Relaxed point defects in Ga2BiP (I-42d)

Each is one defect in a periodic cell, named by the atoms that it adds and removes. Nearby atoms may have rearranged, and its site needn't be the most stable one. Unless it was free, the lattice is the bulk crystal's, which may come from another functional.

One interstitial In atom (Bi12Ga24InP12, charge +3), relaxed in r2SCAN+rVV10:
49
Lattice="2.9387 -8.8161 -5.7886 2.9387 8.8161 -5.7886 8.8161 -2.9387 5.7886" pbc="T T T"
P 8.828 -0.016 -8.679
Bi 5.891 2.924 -8.668
Bi 5.891 -2.929 -8.618
Ga 4.453 1.115 -7.276
Ga 4.421 -4.684 -7.198
Ga 7.4 -1.193 -7.217
Bi 2.978 -8.787 -5.752
P 5.875 -5.878 -5.786
Bi 8.844 -2.954 -5.768
P 5.916 -0.014 -5.807
P 11.775 -0.009 -5.758
Bi 3.086 2.961 -5.807
Ga 7.039 -4.396 -4.376
Ga 10.665 -1.553 -4.365
Ga 4.694 -1.478 -4.42
Ga 7 1.535 -4.379
Ga 4.729 -7.341 -4.31
Ga 13.016 -4.413 -4.314
Ga 4.728 4.515 -4.267
Bi 8.86 0.025 -3.079
P 5.791 -2.983 -2.972
P 11.779 -2.981 -2.894
P 5.922 2.997 -2.898
Bi 8.673 -5.831 -2.779
Bi 3.074 -0.011 -2.839
Ga 10.491 1.879 -1.552
Ga 7.201 -1.828 -1.529
Ga 4.434 1.871 -1.462
Ga 10.309 -9.99 -1.386
Ga 7.319 -7.725 -1.386
Ga 4.4 -4.145 -1.432
Ga 10.304 -4.119 -1.447
Ga 1.495 -1.699 -1.407
Ga 7.39 4.131 -1.424
In 8.836 0.059 -0.183
Bi 5.907 -5.877 -0.007
Bi 11.739 -5.881 -0.011
P 2.972 -2.921 -0.012
P 8.785 -2.94 -0.043
Bi 5.774 0.005 0.025
P 8.901 2.956 -0.016
Ga 7.619 -4.38 1.439
Ga 10.044 -7.364 1.457
Ga 4.119 -1.556 1.558
Ga 10.013 -1.597 1.634
Ga 7.593 1.665 1.648
P 8.948 -5.772 2.805
Bi 5.937 -2.936 2.954
P 8.811 0.026 2.957

One interstitial In atom (Bi12Ga24InP12, charge +1), relaxed in r2SCAN+rVV10:
49
Lattice="2.9387 -8.8161 -5.7886 2.9387 8.8161 -5.7886 8.8161 -2.9387 5.7886" pbc="T T T"
Bi 5.877 -0.021 -11.534
Bi 5.869 -2.979 -8.695
P 8.785 0.004 -8.705
Ga 7.26 -1.142 -7.299
Ga 4.431 -4.704 -7.198
Ga 4.388 1.21 -7.244
P 5.884 -5.888 -5.786
Bi 2.966 -2.967 -5.773
Bi 8.816 -2.787 -5.831
P 5.851 0.024 -5.821
P 5.851 5.869 -5.801
In 8.839 -5.851 -5.607
Ga 4.703 -1.446 -4.371
Ga 7.049 1.475 -4.378
Ga 4.686 4.393 -4.373
Ga 4.686 -7.32 -4.341
Ga 12.935 -4.445 -4.328
Ga 10.587 -1.433 -4.314
Ga 7 -4.316 -4.218
Bi 2.865 -0.084 -2.977
P 5.895 2.949 -2.954
Bi 2.935 -5.862 -2.895
P 11.779 -2.924 -2.93
Bi 8.81 0.022 -2.911
P 5.817 -2.853 -2.847
Bi 8.801 -5.87 -2.626
Ga 4.333 1.651 -1.598
Ga 7.477 4.253 -1.603
Ga 7.417 -1.786 -1.475
Ga 10.289 1.75 -1.451
Ga 10.309 -10.03 -1.393
Ga 7.262 -7.714 -1.37
Ga 4.382 -4.108 -1.441
Ga 10.41 -4.064 -1.403
Ga 1.429 -1.764 -1.425
P 8.831 -8.823 0.001
Bi 5.865 -5.86 -0.008
P 8.858 -2.953 -0.035
Bi 5.878 -0.115 -0.031
Bi 11.731 -0.006 -0.01
P 8.834 2.916 -0.009
Ga 7.676 -4.423 1.391
Ga 4.059 -1.47 1.438
Ga 9.983 -1.48 1.435
Ga 9.989 -7.34 1.462
Ga 7.679 1.376 1.594
Bi 5.972 -2.842 2.769
P 8.8 -5.868 2.884
P 8.879 -0.078 2.969

One interstitial In atom (Bi12Ga24InP12, charge +2, atomic moments summing to 0.7 μB), relaxed in r2SCAN+rVV10:
49
Lattice="2.9387 -8.8161 -5.7886 2.9387 8.8161 -5.7886 8.8161 -2.9387 5.7886" pbc="T T T"
Bi 5.873 -0.012 -11.541
Bi 5.86 -2.985 -8.71
P 8.769 0.007 -8.696
Ga 7.254 -1.17 -7.309
Ga 4.41 1.193 -7.251
Ga 4.428 -4.679 -7.186
P 5.882 -5.874 -5.771
Bi 2.947 -2.956 -5.756
Bi 8.809 -2.802 -5.793
P 5.863 0.003 -5.824
P 5.844 5.873 -5.807
In 8.849 -5.859 -5.614
Ga 4.717 -1.461 -4.375
Ga 7.056 1.462 -4.392
Ga 4.676 4.396 -4.382
Ga 4.675 -7.32 -4.334
Ga 12.933 -4.437 -4.331
Ga 10.621 -1.434 -4.313
Ga 6.99 -4.317 -4.215
Bi 2.878 -0.102 -2.972
P 5.888 2.941 -2.97
Bi 2.934 -5.854 -2.896
P 11.782 -2.931 -2.922
Bi 8.814 0.012 -2.932
P 11.729 2.95 -2.9
P 5.827 -2.861 -2.835
Bi 8.825 -5.878 -2.653
Ga 4.303 1.677 -1.608
Ga 7.479 4.231 -1.627
Ga 7.423 -1.768 -1.476
Ga 10.292 1.729 -1.465
Ga 10.314 -10.007 -1.388
Ga 7.257 -7.71 -1.383
Ga 4.381 -4.109 -1.438
Ga 10.399 -4.05 -1.392
Ga 1.415 -1.766 -1.422
P 8.827 -8.809 -0.005
Bi 5.867 -5.855 -0.01
P 8.844 -2.939 -0.011
Bi 5.885 -0.109 0.013
Bi 11.749 -0.015 -0.027
P 8.839 2.908 -0.014
Ga 7.66 -4.422 1.406
Ga 4.017 -1.471 1.448
Ga 10.01 -1.465 1.434
Ga 9.978 -7.338 1.473
Ga 7.724 1.362 1.569
Bi 5.957 -2.813 2.775
P 8.895 -0.07 2.977
